Relaxed structures from a DFT study of interstitial N at the Σ9 (221)[1-10] symmetric tilt grain boundary in CsCl-type NiAl

They can include metastable forms and reference structures, such as a clean host or a free molecule. Learned potentials proposed many of the starting structures, and made any amorphous part.

A periodic cell (Al84NNi84), relaxed in r2SCAN with the first 21 atoms held:
169
Lattice="6.075 6.075 0 -6.075 6.075 0 0 0 27.7289" pbc="T T T"
Al -4.05 4.291 0.31
Al 0 4.291 0.31
Al 4.05 4.291 0.31
Ni 0 2.107 1.282
Ni -4.05 6.519 1.345
Ni 0 6.519 1.345
Ni 4.05 6.519 1.345
Ni -2.025 8.182 1.282
Ni 2.025 8.182 1.282
Ni -2.025 4.365 26.165
Ni 2.025 4.366 26.165
Ni 0 10.44 26.165
Ni -4.05 5.968 26.339
Ni 0 5.968 26.339
Ni 4.05 5.968 26.339
Al -2.025 2.268 27.45
Al 2.025 2.268 27.45
Al 0 8.343 27.45
Al 0 0.327 27.491
Al -2.025 6.402 27.491
Al 2.025 6.402 27.491
Al -2.025 5.58 2.275
Al 2.024 5.58 2.274
Al 0.001 11.655 2.274
Al -2.026 2.737 2.737
Al 2.025 2.737 2.737
Ni -4.052 4.203 2.731
Ni -0.002 4.203 2.731
Ni 4.048 4.204 2.729
Al -0.001 8.812 2.737
Ni -2.026 7.661 3.648
Ni 0.002 1.587 3.65
Ni 2.022 7.661 3.65
Al -4.05 6.26 3.994
Al -0.001 6.26 3.995
Al 4.049 6.262 3.987
Ni -2.027 4.806 4.521
Ni 2.023 4.809 4.519
Ni -0.001 10.884 4.519
Al -0.001 3.519 5.025
Al -2.026 9.595 5.02
Al 2.023 9.594 5.025
Ni -2.026 2.162 5.42
Ni 2.025 2.166 5.423
Ni -0.003 8.241 5.423
Al 0.001 0.803 5.938
Al -2.026 6.875 5.935
Al 2.021 6.878 5.938
Ni -4.05 5.541 6.394
Ni -0.003 5.541 6.395
Ni 4.049 5.547 6.377
Al -2.027 4.181 6.891
Al 2.022 4.187 6.893
Al -0.001 10.262 6.893
Ni -0.002 2.83 7.381
Ni -2.028 8.907 7.369
Ni 2.021 8.905 7.382
Al -4.051 7.573 7.819
Al -0.005 7.573 7.819
Al 4.047 7.571 7.818
Ni 0.004 0.143 8.337
Ni -2.027 6.203 8.331
Ni 2.016 6.218 8.337
Al 4.047 4.875 8.736
Al -4.055 4.86 8.765
Al -0.002 4.86 8.766
Ni -2.028 3.548 9.273
Ni 2.025 3.553 9.28
Ni -0.006 9.628 9.28
Al -2.029 8.197 9.731
Al -0.002 2.129 9.759
Al 2.019 8.204 9.759
Ni -4.044 6.842 10.128
Ni -0.013 6.843 10.129
Ni 4.046 6.845 10.13
Al -2.029 5.581 10.862
Al 2.017 5.601 10.863
Al 0 11.676 10.862
Ni 4.047 4.129 11.004
Ni -4.054 4.128 11.067
Ni -0.001 4.126 11.067
Al -2.029 2.814 11.597
Al 2.011 2.791 11.603
Al 0.006 8.867 11.604
Ni -2.029 7.786 12.229
Ni -0.016 1.751 12.306
Ni 2.032 7.826 12.305
Ni -4.052 6.201 12.447
Ni -0.007 6.2 12.448
Ni 4.045 6.197 12.446
Al -2.031 9.935 13.334
Al -0.011 3.853 13.56
Al -2.03 5.801 13.627
Al 2.011 5.812 13.612
Al 2.026 9.928 13.56
Al 0.005 11.886 13.611
Al 4.045 7.921 14.142
Al -4.159 7.863 14.157
Al 0.098 7.863 14.157
Ni -2.03 4.013 15.152
Ni 2.083 4.008 15.165
Ni -4.08 5.646 15.203
Ni 0.02 5.647 15.203
Ni 4.046 5.726 15.213
N -2.031 9.876 15.167
Ni -0.07 10.084 15.166
Al -0.006 0.514 16.172
Al -2.029 6.536 16.162
Al 2.023 6.59 16.171
Al 0.009 3.365 16.599
Ni -4.092 7.929 16.617
Ni 0.035 7.93 16.617
Ni 4.047 7.971 16.593
Al 2.009 9.44 16.599
Al -2.028 9.316 16.932
Ni -2.028 4.465 17.537
Ni 1.991 4.518 17.591
Ni 0.029 10.592 17.591
Al -4.041 5.888 17.902
Al -0.016 5.888 17.902
Al 4.046 5.914 17.897
Ni -0.003 1.254 18.428
Ni -2.029 7.314 18.412
Ni 2.022 7.329 18.427
Al -2.028 2.543 18.916
Al 2.017 2.552 18.924
Al 0.001 8.627 18.925
Ni -0.009 3.898 19.331
Ni -2.028 10.018 19.344
Ni 2.029 9.973 19.331
Al -2.028 5.262 19.84
Al 2.011 5.281 19.861
Al 0.008 11.355 19.861
Ni -4.044 6.613 20.302
Ni -0.011 6.613 20.302
Ni 4.048 6.606 20.298
Al -0.001 1.889 20.802
Al -2.028 7.97 20.793
Al 2.019 7.964 20.802
Ni -2.028 3.239 21.268
Ni 2.025 3.246 21.279
Ni -0.007 9.321 21.278
Al -4.051 4.578 21.724
Al -0.006 4.579 21.723
Al 4.047 4.585 21.736
Ni -2.029 5.941 22.24
Ni 2.018 5.942 22.253
Ni 0 12.017 22.253
Al -4.051 7.292 22.672
Al -0.005 7.292 22.671
Al 4.048 7.291 22.671
Ni -0.003 2.531 23.186
Ni -2.028 8.608 23.183
Ni 2.023 8.605 23.186
Al -2.027 3.947 23.65
Al 2.022 3.947 23.656
Al -0.001 10.022 23.655
Ni -4.05 5.301 24.034
Ni -0.006 5.301 24.034
Ni 4.047 5.303 24.039
Al 0 0.493 24.755
Al -2.027 6.568 24.752
Al 2.021 6.568 24.755
Ni -4.052 8.037 24.971
Ni -0.004 8.036 24.971
Ni 4.047 8.037 24.971
Al -0.001 3.268 25.52
Al -2.026 9.342 25.52
Al 2.024 9.342 25.52

A slab (Al84NNi84), relaxed in r2SCAN with the first 21 atoms held:
169
Lattice="6.075 6.075 0 -6.075 6.075 0 0 0 39.63" pbc="T T F"
Ni -2.024 4.349 16.581
Ni 2.026 4.349 16.581
Ni 0.001 10.424 16.581
Ni -4.049 5.957 16.733
Ni 0.001 5.957 16.733
Ni 4.051 5.957 16.733
Al -2.024 2.251 17.849
Al 2.026 2.251 17.849
Al 0.001 8.326 17.849
Al 0.001 0.313 17.891
Al -2.024 6.388 17.891
Al 2.026 6.388 17.891
Al -4.049 4.27 18.435
Al 0.001 4.27 18.435
Al 4.051 4.27 18.435
Ni 0.001 2.087 19.417
Ni -2.024 8.162 19.417
Ni 2.026 8.162 19.417
Ni -4.049 6.499 19.472
Ni 0.001 6.499 19.472
Ni 4.051 6.499 19.472
Al 0.003 0.61 6.496
Al -2.022 6.685 6.496
Al 2.028 6.684 6.496
Ni -4.047 8.02 7.013
Ni 0.004 8.02 7.013
Ni 4.053 8.02 7.013
Al 0.003 3.304 7.236
Al -2.022 9.378 7.236
Al 2.028 9.379 7.236
Ni -2.022 4.577 7.86
Ni 2.028 4.577 7.86
Ni 0.003 10.652 7.86
Al -4.048 5.935 8.208
Al 0.002 5.935 8.208
Al 4.052 5.935 8.208
Ni 0.002 1.224 8.837
Ni -2.023 7.299 8.837
Ni 2.027 7.299 8.837
Al -2.024 2.574 9.283
Al 2.026 2.574 9.283
Al 0.001 8.649 9.283
Ni 0.002 3.94 9.694
Ni -2.023 10.015 9.694
Ni 2.027 10.014 9.694
Al -2.024 5.277 10.21
Al 2.026 5.277 10.21
Al 0.001 11.351 10.21
Ni -4.048 6.618 10.672
Ni 0.002 6.618 10.672
Ni 4.052 6.618 10.672
Al 0.001 1.906 11.177
Al -2.024 7.981 11.177
Al 2.026 7.981 11.177
Ni -2.024 3.257 11.645
Ni 2.026 3.257 11.645
Ni 0.001 9.332 11.645
Al -4.049 4.59 12.102
Al 0.001 4.59 12.102
Al 4.051 4.59 12.102
Ni -2.025 5.953 12.623
Ni 2.025 5.953 12.623
Ni 0 12.028 12.623
Al -4.049 7.306 13.047
Al 0 7.306 13.047
Al 4.051 7.306 13.047
Ni 0 2.539 13.568
Ni -2.025 8.614 13.568
Ni 2.025 8.614 13.568
Al -2.025 3.952 14.038
Al 2.025 3.953 14.038
Al 0 10.027 14.038
Ni -4.051 5.316 14.409
Ni -0.001 5.316 14.409
Ni 4.049 5.316 14.409
Al 0 0.491 15.147
Al -2.025 6.566 15.147
Al 2.025 6.566 15.147
Ni -4.051 8.033 15.359
Ni 0 8.033 15.359
Ni 4.049 8.033 15.359
Al 0.001 3.279 15.898
Al -2.024 9.354 15.898
Al 2.026 9.354 15.898
Al -2.024 5.57 20.412
Al 2.026 5.572 20.412
Al 0.002 11.647 20.413
Al -2.024 2.72 20.875
Al 2.026 2.721 20.873
Ni -4.05 4.189 20.869
Ni 0.001 4.189 20.869
Ni 4.05 4.191 20.866
Al 0.001 8.797 20.873
Ni 0.003 1.578 21.799
Ni -2.024 7.651 21.794
Ni 2.025 7.652 21.799
Al -4.048 6.249 22.135
Al 0.002 6.249 22.136
Al 4.052 6.252 22.133
Ni -2.023 4.797 22.662
Ni 2.026 4.804 22.664
Ni 0.003 10.878 22.664
Al 0.003 3.512 23.171
Al -2.023 9.588 23.163
Al 2.027 9.587 23.171
Ni -2.024 2.153 23.577
Ni 2.028 2.154 23.573
Ni 0 8.229 23.573
Al 0.003 0.793 24.096
Al -2.023 6.865 24.087
Al 2.026 6.868 24.096
Ni -4.045 5.533 24.539
Ni 0 5.533 24.538
Ni 4.052 5.535 24.529
Al -2.023 4.176 25.046
Al 2.026 4.181 25.043
Al 0.004 10.256 25.043
Ni 0.001 2.825 25.528
Ni -2.022 8.895 25.509
Ni 2.028 8.899 25.528
Al -4.049 7.563 25.979
Al 0.004 7.562 25.979
Al 4.053 7.56 25.988
Ni 0.006 0.128 26.511
Ni -2.022 6.203 26.492
Ni 2.026 6.204 26.51
Al -4.046 4.86 26.925
Al 0.002 4.86 26.924
Al 4.053 4.864 26.898
Ni -2.021 3.558 27.436
Ni 2.029 3.558 27.428
Ni 0.003 9.633 27.427
Al -0.001 2.128 27.895
Al -2.023 8.199 27.875
Al 2.031 8.203 27.895
Ni -4.044 6.837 28.311
Ni 0 6.837 28.311
Ni 4.053 6.818 28.33
Al -2.022 5.583 29.073
Al 2.025 5.584 29.089
Al 0.006 11.659 29.089
Ni -4.044 4.126 29.238
Ni 0.003 4.127 29.239
Ni 4.055 4.133 29.183
Al -2.021 2.809 29.742
Al 2.027 2.797 29.73
Al 0.005 8.871 29.731
Ni 0.005 1.723 30.39
Ni -2.022 7.79 30.364
Ni 2.027 7.798 30.39
Ni -4.053 6.186 30.634
Ni 0.012 6.187 30.634
Ni 4.055 6.198 30.658
Al -2.02 9.891 31.56
Al 0.047 3.79 31.718
Al 1.986 9.866 31.718
Al -2.02 6.013 31.962
Al 2.01 5.991 31.988
Al 0.024 12.066 31.989
Al -4.071 7.891 32.297
Al 0.031 7.891 32.299
Al 4.053 7.965 32.281
Ni -4.046 5.587 33.149
Ni 0.007 5.586 33.15
Ni 4.055 5.718 33.117
Ni -2.02 4.049 33.154
Ni 2.269 3.966 33.204
Ni -0.234 10.042 33.205
N -2.02 10.054 33.616

A slab (Al84NNi84), relaxed in r2SCAN with the first 21 atoms held:
169
Lattice="6.075 6.075 0 -6.075 6.075 0 0 0 39.63" pbc="T T F"
Ni -2.024 4.349 16.581
Ni 2.026 4.349 16.581
Ni 0.001 10.424 16.581
Ni -4.049 5.957 16.733
Ni 0.001 5.957 16.733
Ni 4.051 5.957 16.733
Al -2.024 2.251 17.849
Al 2.026 2.251 17.849
Al 0.001 8.326 17.849
Al 0.001 0.313 17.891
Al -2.024 6.388 17.891
Al 2.026 6.388 17.891
Al -4.049 4.27 18.435
Al 0.001 4.27 18.435
Al 4.051 4.27 18.435
Ni 0.001 2.087 19.417
Ni -2.024 8.162 19.417
Ni 2.026 8.162 19.417
Ni -4.049 6.499 19.472
Ni 0.001 6.499 19.472
Ni 4.051 6.499 19.472
Al 0.004 0.61 6.497
Al -2.021 6.685 6.497
Al 2.029 6.685 6.497
Ni -4.046 8.02 7.014
Ni 0.004 8.02 7.014
Ni 4.054 8.02 7.014
Al 0.003 3.304 7.236
Al -2.022 9.379 7.236
Al 2.028 9.379 7.236
Ni -2.022 4.577 7.86
Ni 2.028 4.577 7.86
Ni 0.003 10.652 7.86
Al -4.047 5.936 8.209
Al 0.003 5.936 8.209
Al 4.053 5.936 8.209
Ni 0.003 1.225 8.837
Ni -2.022 7.3 8.837
Ni 2.028 7.3 8.837
Al -2.023 2.574 9.284
Al 2.027 2.574 9.284
Al 0.002 8.649 9.284
Ni 0.002 3.94 9.694
Ni -2.023 10.015 9.694
Ni 2.027 10.015 9.694
Al -2.023 5.277 10.211
Al 2.027 5.277 10.211
Al 0.002 11.352 10.211
Ni -4.048 6.618 10.672
Ni 0.002 6.618 10.672
Ni 4.052 6.618 10.672
Al 0.002 1.907 11.177
Al -2.023 7.982 11.177
Al 2.026 7.982 11.177
Ni -2.024 3.257 11.645
Ni 2.026 3.257 11.645
Ni 0.001 9.332 11.645
Al -4.049 4.591 12.102
Al 0.001 4.591 12.102
Al 4.051 4.59 12.102
Ni -2.025 5.953 12.624
Ni 2.025 5.954 12.624
Ni 0 12.028 12.624
Al -4.049 7.306 13.047
Al 0.001 7.306 13.047
Al 4.051 7.306 13.047
Ni 0 2.539 13.568
Ni -2.025 8.614 13.568
Ni 2.025 8.614 13.568
Al -2.024 3.953 14.038
Al 2.026 3.953 14.038
Al 0.001 10.027 14.038
Ni -4.05 5.316 14.409
Ni 0 5.316 14.409
Ni 4.05 5.316 14.409
Al 0 0.491 15.147
Al -2.025 6.566 15.147
Al 2.025 6.566 15.147
Ni -4.05 8.033 15.359
Ni 0 8.033 15.359
Ni 4.05 8.033 15.359
Al 0.001 3.279 15.898
Al -2.024 9.354 15.898
Al 2.026 9.354 15.898
Al -2.024 5.575 20.414
Al 2.026 5.575 20.414
Al 0.001 11.648 20.413
Al -2.024 2.723 20.873
Al 2.027 2.723 20.873
Ni -4.05 4.191 20.869
Ni 0 4.192 20.867
Ni 4.05 4.191 20.868
Al 0.001 8.797 20.875
Ni 0.001 1.582 21.795
Ni -2.024 7.655 21.799
Ni 2.027 7.656 21.799
Al -4.049 6.252 22.136
Al 0.002 6.252 22.137
Al 4.052 6.251 22.136
Ni -2.026 4.805 22.666
Ni 2.029 4.805 22.666
Ni 0.002 10.877 22.664
Al 0.002 3.517 23.165
Al -2.021 9.59 23.17
Al 2.024 9.59 23.171
Ni -2.025 2.158 23.57
Ni 2.028 2.158 23.571
Ni 0.001 8.229 23.579
Al 0.001 0.796 24.085
Al -2.023 6.87 24.095
Al 2.026 6.87 24.095
Ni -4.05 5.537 24.542
Ni 0.001 5.533 24.54
Ni 4.052 5.537 24.542
Al -2.026 4.183 25.046
Al 2.029 4.183 25.046
Al 0.001 10.255 25.047
Ni 0.001 2.83 25.51
Ni -2.022 8.902 25.526
Ni 2.024 8.902 25.526
Al -4.047 7.568 25.977
Al 0.001 7.558 25.986
Al 4.049 7.568 25.977
Ni 0.001 0.14 26.484
Ni -2.027 6.205 26.508
Ni 2.029 6.205 26.508
Al -4.055 4.86 26.926
Al 0 4.864 26.919
Al 4.056 4.86 26.926
Ni -2.031 3.563 27.43
Ni 2.031 3.563 27.43
Ni 0.001 9.615 27.439
Al 0 2.14 27.874
Al -2.02 8.205 27.894
Al 2.02 8.205 27.893
Ni -4.044 6.843 28.309
Ni 0 6.831 28.331
Ni 4.044 6.842 28.308
Al 0 11.657 28.987
Al -2.022 5.579 29.084
Al 2.023 5.579 29.085
Ni -4.055 4.116 29.246
Ni 0.001 4.131 29.223
Ni 4.058 4.117 29.246
Al -2.03 2.809 29.733
Al 2.032 2.809 29.733
Al 0 8.89 29.778
Ni 0.001 1.725 30.35
Ni -2.025 7.779 30.372
Ni 2.026 7.779 30.372
Ni -4.029 6.19 30.62
Ni 4.032 6.19 30.62
Ni 0.002 6.159 30.662
Al 0.002 3.784 31.682
Al -2.049 9.839 31.733
Al 2.051 9.838 31.732
Al 0.002 11.95 31.705
Al -2.075 6.001 32.009
Al 2.079 6.002 32.01
Al -0.001 7.839 32.312
Al -4.092 7.914 32.27
Al 4.096 7.914 32.27
Ni -2.031 4.012 33.134
Ni 2.033 4.011 33.133
Ni 0.002 5.569 33.139
Ni 0.001 10.002 33.092
Ni -4.264 5.662 33.188
Ni 4.269 5.665 33.189
N 0.003 11.713 33.676

A slab (Al84NNi84), relaxed in r2SCAN with the first 21 atoms held:
169
Lattice="6.075 6.075 0 -6.075 6.075 0 0 0 39.63" pbc="T T F"
Ni -2.024 4.349 16.581
Ni 2.026 4.349 16.581
Ni 0.001 10.424 16.581
Ni -4.049 5.957 16.733
Ni 0.001 5.957 16.733
Ni 4.051 5.957 16.733
Al -2.024 2.251 17.849
Al 2.026 2.251 17.849
Al 0.001 8.326 17.849
Al 0.001 0.313 17.891
Al -2.024 6.388 17.891
Al 2.026 6.388 17.891
Al -4.049 4.27 18.435
Al 0.001 4.27 18.435
Al 4.051 4.27 18.435
Ni 0.001 2.087 19.417
Ni -2.024 8.162 19.417
Ni 2.026 8.162 19.417
Ni -4.049 6.499 19.472
Ni 0.001 6.499 19.472
Ni 4.051 6.499 19.472
N -4.049 6.602 6.285
Al 0.148 0.562 6.452
Al -2.171 6.637 6.453
Al 2.027 6.69 6.469
Ni 2.026 2.293 6.98
Ni -0.052 7.987 6.994
Ni 4.106 7.985 6.993
Al -0.052 3.362 7.253
Al 2.026 9.306 7.266
Al -1.971 9.437 7.253
Ni -2.025 4.565 7.912
Ni 2.026 4.623 7.868
Ni 0.002 10.639 7.912
Al -4.05 5.938 8.182
Al -0.022 5.939 8.217
Al 4.072 5.939 8.217
Ni -0.012 1.218 8.82
Ni 2.025 7.245 8.815
Ni -2.011 7.294 8.82
Al -2.039 2.556 9.283
Al 2.025 2.596 9.285
Al 0.014 8.632 9.284
Ni -0.014 3.936 9.718
Ni -2.01 10.011 9.717
Ni 2.026 10.011 9.682
Al -2.031 5.283 10.223
Al 2.025 5.271 10.229
Al 0.005 11.358 10.223
Ni -4.05 6.641 10.621
Ni -0.001 6.607 10.686
Ni 4.051 6.607 10.686
Al -0.003 1.904 11.174
Al -2.022 7.98 11.174
Al 2.025 7.977 11.166
Ni -2.031 3.256 11.643
Ni 2.024 3.259 11.641
Ni 0.005 9.331 11.643
Al -4.051 4.603 12.092
Al -0.004 4.585 12.114
Al 4.052 4.585 12.114
Ni -2.027 5.96 12.626
Ni 2.023 5.953 12.625
Ni -0.002 12.035 12.627
Al -4.051 7.307 13.032
Al 0.003 7.306 13.052
Al 4.046 7.305 13.052
Ni -0.003 2.532 13.575
Ni -2.025 8.608 13.575
Ni 2.024 8.625 13.555
Al 2.025 3.949 14.038
Al -2.025 3.955 14.037
Al 0 10.03 14.037
Ni -4.052 5.323 14.405
Ni 0.001 5.312 14.414
Ni 4.046 5.312 14.415
Al -0.003 0.49 15.149
Al -2.023 6.565 15.148
Al 2.024 6.569 15.148
Ni -4.052 8.027 15.355
Ni 0.001 8.036 15.361
Ni 4.046 8.036 15.361
Al 0.001 3.276 15.901
Al -2.025 9.35 15.902
Al 2.025 9.357 15.893
Al -2.025 5.57 20.412
Al 2.025 5.571 20.411
Al 0 11.645 20.412
Al -2.026 2.72 20.874
Al 2.024 2.719 20.874
Ni -4.051 4.188 20.867
Ni -0.001 4.188 20.866
Ni 4.049 4.188 20.867
Al 0 8.794 20.874
Ni -0.002 1.575 21.796
Ni -2.026 7.65 21.796
Ni 2.024 7.65 21.797
Al -4.051 6.247 22.136
Al -0.001 6.247 22.135
Al 4.049 6.247 22.136
Ni -2.026 4.797 22.662
Ni 2.023 4.796 22.661
Ni -0.002 10.872 22.662
Al -0.002 3.509 23.167
Al -2.027 9.584 23.167
Al 2.023 9.584 23.168
Ni -2.028 2.151 23.573
Ni 2.022 2.151 23.573
Ni -0.002 8.225 23.573
Al -0.003 0.789 24.09
Al -2.028 6.864 24.09
Al 2.022 6.864 24.09
Ni -4.053 5.53 24.539
Ni -0.003 5.53 24.538
Ni 4.047 5.529 24.538
Al -2.029 4.176 25.044
Al 2.021 4.176 25.044
Al -0.004 10.251 25.044
Ni -0.004 2.822 25.522
Ni -2.029 8.897 25.522
Ni 2.021 8.897 25.523
Al -4.055 7.558 25.977
Al -0.005 7.558 25.977
Al 4.045 7.558 25.977
Ni -0.004 0.125 26.499
Ni -2.029 6.2 26.499
Ni 2.021 6.2 26.499
Al -4.056 4.855 26.919
Al -0.006 4.855 26.919
Al 4.044 4.855 26.919
Ni -2.031 3.547 27.432
Ni 2.019 3.547 27.431
Ni -0.006 9.622 27.432
Al -0.006 2.121 27.889
Al -2.031 8.196 27.889
Al 2.019 8.196 27.889
Ni -4.056 6.827 28.304
Ni -0.006 6.827 28.304
Ni 4.044 6.827 28.304
Al -2.031 5.577 29.068
Al 2.019 5.577 29.068
Al -0.006 11.652 29.068
Ni -4.054 4.116 29.227
Ni -0.005 4.116 29.227
Ni 4.045 4.116 29.227
Al -2.031 2.796 29.747
Al 2.019 2.797 29.747
Al -0.006 8.871 29.747
Ni -0.006 1.709 30.372
Ni -2.031 7.784 30.372
Ni 2.019 7.784 30.372
Ni -4.055 6.185 30.623
Ni -0.005 6.185 30.623
Ni 4.045 6.185 30.623
Al -0.006 3.772 31.683
Al -2.03 9.847 31.683
Al 2.019 9.847 31.683
Al -2.03 5.977 31.944
Al 2.02 5.976 31.944
Al -0.005 12.052 31.944
Al -4.056 7.881 32.301
Al -0.006 7.881 32.301
Al 4.043 7.881 32.301
Ni -2.031 4 33.119
Ni 2.019 4 33.119
Ni -4.054 5.574 33.133
Ni -0.004 5.574 33.133
Ni 4.046 5.574 33.133
Ni -0.006 10.075 33.119

A slab (Al84NNi84), relaxed in r2SCAN with the first 21 atoms held:
169
Lattice="6.075 6.075 0 -6.075 6.075 0 0 0 39.63" pbc="T T F"
Ni -2.024 4.349 16.581
Ni 2.026 4.349 16.581
Ni 0.001 10.424 16.581
Ni -4.049 5.957 16.733
Ni 0.001 5.957 16.733
Ni 4.051 5.957 16.733
Al -2.024 2.251 17.849
Al 2.026 2.251 17.849
Al 0.001 8.326 17.849
Al 0.001 0.313 17.891
Al -2.024 6.388 17.891
Al 2.026 6.388 17.891
Al -4.049 4.27 18.435
Al 0.001 4.27 18.435
Al 4.051 4.27 18.435
Ni 0.001 2.087 19.417
Ni -2.024 8.162 19.417
Ni 2.026 8.162 19.417
Ni -4.049 6.499 19.472
Ni 0.001 6.499 19.472
Ni 4.051 6.499 19.472
Al 0.002 0.61 6.496
Al -2.023 6.685 6.496
Al 2.027 6.685 6.496
Ni -4.047 8.021 7.013
Ni 0.003 8.021 7.013
Ni 4.053 8.021 7.013
Al 0.002 3.304 7.235
Al -2.023 9.379 7.235
Al 2.027 9.379 7.235
Ni -2.023 4.577 7.859
Ni 2.027 4.577 7.859
Ni 0.002 10.652 7.859
Al -4.049 5.936 8.208
Al 0.001 5.936 8.208
Al 4.051 5.936 8.208
Ni 0.001 1.225 8.837
Ni -2.024 7.3 8.837
Ni 2.026 7.3 8.837
Al -2.024 2.574 9.283
Al 2.026 2.574 9.283
Al 0 8.649 9.283
Ni 0.001 3.94 9.694
Ni -2.024 10.015 9.694
Ni 2.026 10.015 9.694
Al -2.025 5.277 10.21
Al 2.026 5.277 10.21
Al 0 11.352 10.21
Ni -4.049 6.618 10.672
Ni 0.001 6.618 10.672
Ni 4.051 6.618 10.672
Al 0.001 1.907 11.176
Al -2.025 7.982 11.176
Al 2.026 7.982 11.176
Ni -2.025 3.257 11.644
Ni 2.025 3.258 11.644
Ni 0 9.332 11.644
Al -4.049 4.591 12.102
Al 0 4.591 12.102
Al 4.05 4.591 12.102
Ni -2.026 5.954 12.623
Ni 2.024 5.954 12.623
Ni 0 12.029 12.623
Al -4.05 7.306 13.047
Al 0 7.306 13.047
Al 4.05 7.306 13.047
Ni 0 2.54 13.568
Ni -2.025 8.615 13.568
Ni 2.025 8.614 13.568
Al -2.025 3.953 14.038
Al 2.025 3.953 14.038
Al 0 10.028 14.038
Ni -4.051 5.316 14.409
Ni -0.001 5.316 14.409
Ni 4.049 5.316 14.409
Al 0 0.491 15.147
Al -2.025 6.566 15.147
Al 2.025 6.566 15.147
Ni -4.051 8.033 15.359
Ni -0.001 8.033 15.359
Ni 4.049 8.033 15.359
Al 0.001 3.279 15.898
Al -2.024 9.354 15.898
Al 2.026 9.354 15.898
Al -2.024 5.571 20.412
Al 2.025 5.569 20.413
Al 0 11.646 20.412
Al -2.026 2.719 20.874
Al 2.025 2.72 20.875
Ni -4.051 4.189 20.866
Ni -0.002 4.188 20.868
Ni 4.05 4.188 20.868
Al 0.001 8.795 20.874
Ni -0.003 1.578 21.798
Ni 2.024 7.647 21.797
Ni -2.023 7.652 21.797
Al -4.05 6.249 22.134
Al 0 6.246 22.139
Al 4.05 6.246 22.139
Ni -2.025 4.798 22.662
Ni 2.025 4.801 22.666
Ni -0.001 10.873 22.662
Al -0.001 3.512 23.17
Al -2.025 9.587 23.169
Al 2.025 9.584 23.164
Ni -2.027 2.151 23.576
Ni 2.024 2.154 23.571
Ni 0 8.226 23.575
Al -0.002 0.791 24.089
Al -2.025 6.866 24.089
Al 2.024 6.862 24.094
Ni -4.052 5.528 24.532
Ni -0.004 5.53 24.549
Ni 4.05 5.53 24.549
Al -2.027 4.177 25.045
Al 2.023 4.177 25.048
Al -0.003 10.252 25.044
Ni -0.007 2.824 25.527
Ni -2.023 8.899 25.525
Ni 2.022 8.897 25.512
Al -4.053 7.562 25.96
Al 0 7.558 25.985
Al 4.044 7.558 25.985
Ni -0.008 0.128 26.496
Ni -2.022 6.203 26.496
Ni 2.022 6.193 26.508
Al -4.053 4.845 26.914
Al 0.002 4.857 26.935
Al 4.04 4.856 26.935
Ni 2.021 3.54 27.434
Ni -2.015 3.553 27.432
Ni -0.017 9.629 27.431
Al -0.014 2.122 27.896
Al -2.02 8.199 27.895
Al 2.021 8.209 27.871
Ni -4.053 6.83 28.25
Ni 0.016 6.831 28.327
Ni 4.026 6.83 28.327
Al -2.014 5.586 29.032
Al -0.019 11.661 29.031
Al 2.02 5.551 29.136
Ni -4.053 4.115 29.239
Ni 0.01 4.111 29.256
Ni 4.032 4.113 29.257
Al 2.02 2.738 29.73
Al -2.027 2.815 29.749
Al -0.008 8.892 29.748
Ni 2.018 7.78 30.288
Ni -0.03 1.708 30.403
Ni -2.004 7.784 30.402
Ni -4.055 6.178 30.545
Ni 0.049 6.192 30.666
Ni 3.99 6.193 30.666
Al 0.223 3.861 31.726
Al 3.817 3.861 31.726
Al 2.021 9.714 31.721
Al -2.047 5.855 31.84
Al 0.011 11.927 31.838
Al 2.021 6.42 32.21
Al -1.746 1.862 32.307
Al -4.059 7.645 32.303
Al -0.287 7.938 32.304
N 2.019 3.385 32.415
Ni -1.966 4.008 33.145
Ni -4.055 5.445 33.132
Ni -0.069 10.082 33.145
Ni -0.079 5.706 33.176
Ni 4.118 5.704 33.177
Ni 2.019 4.656 33.68
